Relaxed surfaces of Zr6Pd16Ga7 (Fm-3m)

Miller indices refer to the conventional cell with roughly a = 12.4 Å. A slab's termination, or an adsorbate's site, needn't be the most stable one. Unless it was free, the lattice is the bulk crystal's, which may come from another functional.

A (110) slab (21 Ga, 48 Pd and 18 Zr atoms), relaxed in r2SCAN with the first 29 atoms held:
87
Lattice="8.7226 0 0 0 12.3356 0 0 0 26.5418" pbc="T T F"
Pd 4.361 4.174 11.861
Pd 4.361 8.161 11.861
Zr 1.788 0 12.108
Zr 6.934 0 12.108
Pd 0 4.716 12.372
Pd 0 7.619 12.372
Ga 2.181 3.084 12.5
Ga 6.542 3.084 12.5
Ga 2.181 9.252 12.5
Ga 6.542 9.252 12.5
Pd 4.361 1.452 12.628
Pd 4.361 10.884 12.628
Zr 2.573 6.168 12.892
Zr 6.15 6.168 12.892
Pd 0 1.994 13.138
Pd 0 10.342 13.138
Ga 0 0 14.681
Ga 4.361 0 14.681
Pd 2.308 1.452 14.681
Pd 6.414 1.452 14.681
Zr 4.361 3.638 14.681
Pd 1.542 4.174 14.681
Pd 7.181 4.174 14.681
Ga 0 6.168 14.681
Pd 1.542 8.161 14.681
Pd 7.181 8.161 14.681
Zr 4.361 8.697 14.681
Pd 2.308 10.884 14.681
Pd 6.414 10.884 14.681
Pd 0 1.744 7.633
Pd 0 10.592 7.633
Ga 2.182 3.081 8.046
Ga 6.541 3.081 8.046
Ga 2.182 9.255 8.046
Ga 6.541 9.255 8.046
Pd 4.361 1.411 8.074
Zr 2.388 6.168 8.066
Zr 6.335 6.168 8.066
Pd 4.361 10.925 8.074
Pd 0 4.554 8.235
Pd 0 7.781 8.235
Pd 4.361 4.232 8.628
Pd 4.361 8.104 8.628
Zr 1.868 0 8.669
Zr 6.854 0 8.669
Ga 0 6.168 10.221
Ga 4.361 0 10.349
Pd 2.821 2.017 10.315
Pd 5.901 2.017 10.315
Zr 0 2.494 10.306
Pd 2.059 4.703 10.33
Pd 6.663 4.703 10.33
Ga 4.361 6.168 10.327
Pd 2.059 7.632 10.33
Pd 6.663 7.632 10.33
Zr 0 9.841 10.306
Pd 2.821 10.319 10.315
Pd 5.901 10.319 10.315
Pd 0 1.987 16.274
Pd 0 10.349 16.274
Zr 2.604 6.168 16.458
Zr 6.118 6.168 16.458
Pd 4.361 1.447 16.755
Ga 2.202 3.101 16.845
Ga 6.521 3.101 16.845
Ga 2.202 9.234 16.845
Ga 6.521 9.234 16.845
Pd 4.361 10.888 16.755
Pd 0 4.76 16.974
Pd 0 7.576 16.974
Zr 1.89 0 17.193
Zr 6.832 0 17.193
Pd 4.361 4.145 17.546
Pd 4.361 8.191 17.546
Zr 0 2.766 18.863
Pd 2.065 4.766 18.928
Pd 6.657 4.766 18.928
Pd 2.065 7.57 18.928
Pd 6.657 7.57 18.928
Zr 0 9.569 18.863
Ga 4.361 0 19.01
Pd 2.681 1.961 19.019
Pd 6.042 1.961 19.019
Pd 2.681 10.375 19.019
Pd 6.042 10.375 19.019
Ga 4.361 6.168 19.11
Ga 0 6.168 19.213

A (100) slab (14 Ga, 32 Pd and 12 Zr atoms), relaxed in r2SCAN with the first 22 atoms held:
58
Lattice="8.7226 0 0 0 8.7226 0 0 0 26.781" pbc="T T F"
Pd 4.361 2.308 12.036
Pd 2.308 4.361 12.036
Pd 6.414 4.361 12.036
Pd 4.361 6.414 12.036
Pd 2.819 0 12.577
Pd 5.903 0 12.577
Pd 0 2.819 12.577
Pd 0 5.903 12.577
Zr 0 0 13.113
Ga 2.181 2.181 13.668
Ga 6.542 2.181 13.668
Ga 2.181 6.542 13.668
Ga 6.542 6.542 13.668
Zr 4.361 4.361 14.222
Pd 4.361 1.542 14.758
Pd 1.542 4.361 14.758
Pd 7.181 4.361 14.758
Pd 4.361 7.181 14.758
Pd 2.053 0 15.3
Pd 6.67 0 15.3
Pd 0 2.053 15.3
Pd 0 6.67 15.3
Ga 2.257 2.257 7.707
Ga 6.466 2.257 7.707
Ga 2.257 6.466 7.707
Ga 6.466 6.466 7.707
Zr 0 0 8.338
Pd 2.781 0 8.567
Pd 5.941 0 8.567
Pd 0 2.781 8.567
Pd 0 5.941 8.567
Pd 4.361 2.272 9.133
Pd 2.272 4.361 9.133
Pd 6.451 4.361 9.133
Pd 4.361 6.451 9.133
Ga 4.361 4.361 10.533
Ga 4.361 0 10.567
Ga 0 4.361 10.567
Zr 1.785 1.785 10.653
Zr 6.938 1.785 10.653
Zr 1.785 6.938 10.653
Zr 6.938 6.938 10.653
Zr 2.537 2.537 16.742
Zr 6.185 2.537 16.742
Zr 2.537 6.185 16.742
Zr 6.185 6.185 16.742
Ga 4.361 0 16.766
Ga 0 4.361 16.766
Ga 0 0 16.882
Pd 2.183 0 18.149
Pd 6.54 0 18.149
Pd 0 2.183 18.149
Pd 0 6.54 18.149
Pd 4.361 1.727 18.69
Pd 1.727 4.361 18.69
Pd 6.996 4.361 18.69
Pd 4.361 6.996 18.69
Zr 4.361 4.361 18.866

A (111) slab (14 Ga, 32 Pd and 12 Zr atoms), relaxed in r2SCAN with the first 22 atoms held:
58
Lattice="8.7226 0 0 -4.3613 7.554 0 0 0 27.9813" pbc="T T F"
Pd 2.053 1.185 11.683
Pd 6.67 1.185 11.683
Pd 4.361 5.183 11.683
Pd 0 5.036 12.413
Ga 0 0 12.521
Ga 4.361 0 12.521
Ga -2.181 3.777 12.521
Ga 2.181 3.777 12.521
Pd 4.361 2.518 12.629
Pd 0 2.371 13.359
Pd -2.308 6.369 13.359
Pd 2.308 6.369 13.359
Zr 2.573 1.485 14.622
Zr 6.15 1.485 14.622
Zr 4.361 4.583 14.622
Pd -1.542 4.146 14.931
Pd 1.542 4.146 14.931
Pd 0 6.817 14.931
Pd 0 0 15.036
Ga 0 2.518 16.082
Ga -2.181 6.295 16.082
Ga 2.181 6.295 16.082
Pd 0 1.983 7.785
Pd 4.361 2.518 7.842
Zr -1.88 3.95 7.759
Zr 1.88 3.95 7.759
Pd -2.644 6.563 7.785
Pd 2.644 6.563 7.785
Zr 0 7.207 7.759
Ga 2.16 1.247 8.906
Ga 6.563 1.247 8.906
Ga 4.361 5.06 8.906
Pd 0 0 9.922
Pd 4.361 0.778 10.134
Pd 2.854 3.388 10.134
Pd 5.868 3.388 10.134
Zr 0 2.96 10.44
Zr -1.797 6.074 10.44
Zr 1.797 6.074 10.44
Pd 0 5.036 17.14
Pd 1.554 0.897 17.253
Pd 7.169 0.897 17.253
Pd 4.361 5.76 17.253
Zr 4.361 0.427 17.534
Zr 2.551 3.563 17.534
Zr 6.172 3.563 17.534
Pd 0 2.656 18.785
Pd -2.061 6.226 18.785
Pd 2.061 6.226 18.785
Pd 4.361 2.518 19.465
Pd 0 0 19.671
Ga 2.156 1.245 19.733
Ga 6.567 1.245 19.733
Ga 0 5.036 19.717
Ga 4.361 5.065 19.733
Pd -2.121 3.811 20.207
Pd 2.121 3.811 20.207
Pd 0 7.485 20.207

A (331) slab (28 Ga, 64 Pd and 24 Zr atoms), relaxed in r2SCAN with the first 47 atoms held:
116
Lattice="8.7226 0 0 4.3613 19.0104 0 0 0 26.6913" pbc="T T F"
Pd 4.361 12.065 11.246
Pd 2.308 2.413 11.412
Pd 6.414 2.413 11.412
Zr 6.934 13.597 11.419
Zr 10.511 13.597 11.419
Ga 4.361 1.001 11.745
Ga 8.723 1.001 11.745
Ga 6.542 10.506 11.745
Ga 10.903 10.506 11.745
Zr 2.573 7.414 12.071
Zr 6.15 7.414 12.071
Pd 6.67 18.598 12.078
Pd 10.776 18.598 12.078
Pd 8.723 8.946 12.244
Pd 4.361 9.591 12.617
Zr 8.723 16.469 12.58
Pd 5.903 15.948 12.703
Pd 11.542 15.948 12.703
Pd 8.723 3.295 12.789
Pd 8.723 6.12 12.91
Ga 2.181 4.502 13.16
Ga 6.542 4.502 13.16
Ga 4.361 14.008 13.16
Pd 4.361 2.884 13.41
Pd 4.361 5.71 13.531
Pd 2.819 12.067 13.617
Pd 5.903 12.067 13.617
Zr 8.723 11.546 13.74
Pd 4.361 18.424 13.703
Pd 4.361 0.059 14.076
Zr 1.788 1.591 14.249
Zr 6.934 1.591 14.249
Pd 6.67 9.417 14.242
Pd 10.776 9.417 14.242
Ga 4.361 8.004 14.575
Ga 8.723 8.004 14.575
Ga 6.542 17.51 14.575
Ga 10.903 17.51 14.575
Pd 2.053 6.591 14.908
Pd 6.67 6.591 14.908
Zr 6.934 14.418 14.901
Zr 10.511 14.418 14.901
Pd 4.361 15.95 15.074
Zr 8.723 4.463 15.41
Pd 8.723 16.595 15.447
Pd 2.819 3.941 15.533
Pd 5.903 3.941 15.533
Ga 8.723 18.979 7.66
Pd 7.021 17.121 7.996
Pd 10.427 17.122 7.996
Pd 4.361 4.602 8.19
Zr 4.362 16.351 8.301
Pd 8.722 5.157 8.51
Pd 6.421 14.398 8.702
Pd 11.024 14.398 8.703
Ga 2.177 3.406 8.843
Ga 6.545 3.406 8.845
Ga 4.361 12.957 8.752
Zr 2.529 6.468 8.879
Zr 6.191 6.469 8.88
Ga 8.723 12.988 8.853
Pd 4.361 1.948 9.284
Zr 1.902 0.404 9.399
Zr 6.821 0.405 9.398
Pd 6.438 11.671 9.354
Pd 11.007 11.671 9.354
Pd 8.723 2.505 9.673
Pd 7.04 8.919 9.785
Pd 10.406 8.918 9.785
Zr 4.362 9.601 9.877
Pd 8.723 15.308 9.911
Pd 8.723 18.11 10.126
Ga 8.723 7.071 10.32
Ga 6.562 16.475 10.357
Ga 10.884 16.475 10.358
Pd 4.361 14.834 10.612
Pd 4.362 17.704 10.657
Pd 1.518 5.019 10.808
Pd 7.204 5.018 10.808
Pd 8.723 11.378 10.85
Zr 4.361 4.519 10.962
Pd 4.361 10.319 15.619
Pd 4.362 13.192 15.724
Ga 4.361 1.993 15.944
Ga 6.581 11.508 15.953
Ga 10.864 11.509 15.953
Pd 8.722 9.832 16.346
Pd 2.808 0.048 16.435
Pd 5.914 0.048 16.435
Pd 8.723 12.689 16.453
Zr 4.361 18.598 16.555
Pd 4.361 6.498 16.66
Zr 2.455 8.572 16.883
Zr 6.266 8.572 16.884
Pd 8.722 6.916 16.956
Pd 6.424 16.396 17.064
Pd 11.022 16.396 17.065
Ga 2.17 5.534 17.486
Ga 6.552 5.534 17.485
Ga 8.723 15.021 17.498
Zr 1.88 2.419 17.583
Zr 6.842 2.419 17.583
Pd 6.414 13.586 17.61
Pd 11.031 13.587 17.609
Ga 4.361 15.035 17.609
Pd 4.36 3.929 17.861
Zr 4.36 11.62 17.97
Pd 8.723 4.309 18.207
Pd 6.977 10.823 18.305
Pd 10.467 10.823 18.304
Pd 8.722 17.399 18.361
Pd 4.361 1.215 18.46
Pd 4.361 17.275 18.843
Ga 6.553 18.565 18.827
Ga 10.892 18.566 18.827
Pd 8.722 1.064 19.009

A (311) slab (21 Ga, 48 Pd and 18 Zr atoms), relaxed in r2SCAN with the first 34 atoms held:
87
Lattice="8.7226 0 0 -4.3613 14.4647 0 0 0 27.3601" pbc="T T F"
Pd 4.361 2.707 11.492
Ga 4.361 0 11.82
Ga -2.181 7.232 11.82
Ga 2.181 7.232 11.82
Pd 0 11.758 12.149
Pd 2.308 4.564 12.367
Pd 6.414 4.564 12.367
Pd 4.361 11.065 12.421
Pd 0 6.19 12.534
Zr 1.788 1.618 12.583
Zr 6.934 1.618 12.583
Pd 4.361 6.421 13.242
Zr 0 8.968 13.252
Pd -1.542 13.615 13.624
Pd 1.542 13.615 13.624
Ga 0 3.945 13.68
Ga 4.361 3.945 13.68
Pd 2.819 8.74 13.736
Pd 5.903 8.74 13.736
Ga -2.181 11.177 13.68
Ga 2.181 11.177 13.68
Pd 4.361 1.469 14.118
Zr 4.361 13.386 14.108
Pd 0 1.7 14.826
Zr -1.788 6.272 14.777
Zr 1.788 6.272 14.777
Pd 0 11.29 14.939
Pd 2.308 3.326 14.993
Pd 6.414 3.326 14.993
Pd 4.361 10.597 15.211
Ga 2.181 0.657 15.54
Ga 6.542 0.657 15.54
Ga 4.361 7.89 15.54
Pd 4.361 5.183 15.869
Pd 4.361 9.641 7.628
Pd 0 9.111 7.873
Pd -2.183 11.22 8.753
Pd 2.183 11.22 8.753
Zr -2.425 8.367 9.045
Zr 2.426 8.367 9.045
Pd 4.361 13.066 8.999
Pd 0 13.086 9.638
Pd -1.633 5.785 9.828
Pd 1.634 5.785 9.828
Ga 0 10.569 9.834
Zr 0 1.107 9.895
Ga 4.361 10.609 9.923
Pd 2.697 0.821 9.995
Pd 6.025 0.821 9.995
Ga 2.272 3.337 9.993
Ga 6.45 3.336 9.993
Pd 0 8.009 10.439
Zr 4.362 5.476 10.58
Pd 0 3.522 11.115
Pd 4.361 8.315 11.079
Zr -2.557 12.844 11.076
Zr 2.556 12.845 11.075
Pd -2.007 9.907 11.312
Pd 2.007 9.907 11.311
Pd -2.32 12.459 16.066
Pd 2.32 12.459 16.066
Pd 0 4.466 16.23
Zr -1.79 9.524 16.236
Zr 1.791 9.525 16.237
Pd 0 14.092 16.316
Zr 4.362 2.442 16.764
Pd 4.361 14.301 16.866
Ga 2.26 4.559 17.366
Ga 6.462 4.559 17.366
Pd 2.798 6.987 17.381
Pd 5.925 6.987 17.381
Ga 0 11.801 17.428
Pd 1.565 2.166 17.514
Pd 7.158 2.166 17.513
Ga 4.361 11.805 17.468
Zr 0 6.887 17.573
Pd 4.362 9.309 17.821
Zr -1.927 14.05 18.355
Zr 1.927 14.05 18.355
Pd 0 9.521 18.57
Pd -2.242 11.187 18.666
Pd 2.242 11.187 18.666
Ga -2.252 8.661 19.098
Ga 2.253 8.661 19.098
Ga 0 1.21 19.207
Pd 4.361 13.204 19.543
Pd 0 12.679 19.734

A (210) slab (28 Ga, 64 Pd and 24 Zr atoms), relaxed in r2SCAN with the first 50 atoms held:
116
Lattice="12.3356 0 0 -6.1678 13.7916 0 0 0 27.3287" pbc="T T F"
Ga 3.084 1.379 11.637
Ga 9.252 1.379 11.637
Pd 4.174 3.65 11.554
Pd 8.161 3.65 11.554
Zr -2.529 8.275 11.637
Zr 2.529 8.275 11.637
Ga 6.168 8.275 11.637
Pd -4.174 12.9 11.721
Pd 4.174 12.9 11.721
Zr 0 1.131 12.134
Pd 4.716 6.327 12.287
Pd 7.619 6.327 12.287
Pd -1.452 13.142 12.448
Pd 1.452 13.142 12.448
Pd -1.994 5.6 12.529
Pd 1.994 5.6 12.529
Zr 0 10.537 12.769
Ga 0 4.137 13.017
Ga 6.168 4.137 13.017
Ga -3.084 11.033 13.017
Ga 3.084 11.033 13.017
Zr 6.168 11.529 13.265
Pd 1.994 2.675 13.504
Pd 10.342 2.675 13.504
Pd 4.716 8.924 13.585
Pd 7.619 8.924 13.585
Pd 4.716 1.948 13.747
Pd 7.619 1.948 13.747
Zr 0 7.144 13.9
Pd -1.994 9.166 14.312
Pd 1.994 9.166 14.312
Zr 2.529 0 14.396
Ga 6.168 0 14.396
Zr 9.806 0 14.396
Ga -3.084 6.896 14.396
Ga 3.084 6.896 14.396
Pd 4.174 4.625 14.48
Pd 8.161 4.625 14.48
Zr 6.168 6.648 14.892
Pd -1.452 11.844 15.045
Pd 1.452 11.844 15.045
Pd -1.452 4.867 15.206
Pd 1.452 4.867 15.206
Pd -4.174 11.117 15.287
Pd 4.174 11.117 15.287
Zr 0 2.262 15.527
Ga 3.084 2.758 15.775
Ga 9.252 2.758 15.775
Ga 0 9.654 15.775
Ga 6.168 9.654 15.775
Ga 0 6.719 7.656
Pd 4.565 5.095 8.09
Pd 7.771 5.095 8.09
Pd -1.467 4.761 8.371
Pd 1.467 4.761 8.371
Ga 0 2.73 8.747
Pd -1.977 7.483 8.943
Pd 1.977 7.483 8.943
Zr 3.511 2.813 9.084
Zr 8.825 2.813 9.084
Ga -3.243 9.63 9.052
Ga 3.243 9.63 9.052
Pd 1.398 0.84 9.645
Pd 10.938 0.84 9.645
Zr 0 9.333 9.635
Pd 4.182 0.213 9.736
Pd 8.154 0.213 9.736
Pd 4.669 7.596 9.701
Pd 7.667 7.596 9.701
Zr 6.168 5.075 10.176
Ga 3.127 5.562 10.18
Ga 9.209 5.562 10.18
Ga 6.168 12.406 10.215
Ga 0 12.491 10.187
Zr 0 5.992 10.581
Pd -1.978 11.01 10.668
Pd 1.978 11.01 10.668
Pd -1.429 3.417 10.841
Pd 1.429 3.417 10.841
Pd 4.736 10.262 10.973
Pd 7.599 10.262 10.973
Zr 6.168 1.543 11.255
Zr 6.168 3.268 15.947
Pd 4.146 8.189 16.262
Pd 8.189 8.189 16.262
Pd 4.636 0.62 16.402
Pd 7.7 0.62 16.402
Pd -1.43 7.455 16.43
Pd 1.43 7.455 16.43
Zr 6.168 12.61 16.567
Pd 1.826 0.862 17.082
Pd 10.51 0.862 17.082
Zr 3.608 5.537 17.113
Zr 8.727 5.537 17.113
Ga -3.102 12.418 17.186
Ga 3.102 12.418 17.186
Ga 0 5.491 17.286
Pd -1.94 10.171 17.368
Pd 1.94 10.171 17.368
Zr 0 12.225 17.359
Pd -1.499 3.533 17.709
Pd 1.499 3.533 17.709
Pd 4.758 10.355 17.906
Pd 7.577 10.355 17.906
Pd 4.165 2.92 18.071
Pd 8.171 2.92 18.071
Zr 6.168 7.795 18.152
Ga 6.168 1.37 18.358
Zr 0 8.444 18.5
Ga -3.109 8.323 18.609
Ga 3.109 8.323 18.609
Zr 6.168 4.404 18.979
Pd -1.658 6.267 19.039
Pd 1.658 6.267 19.039
Pd 4.396 6.281 19.606
Pd 7.94 6.281 19.606
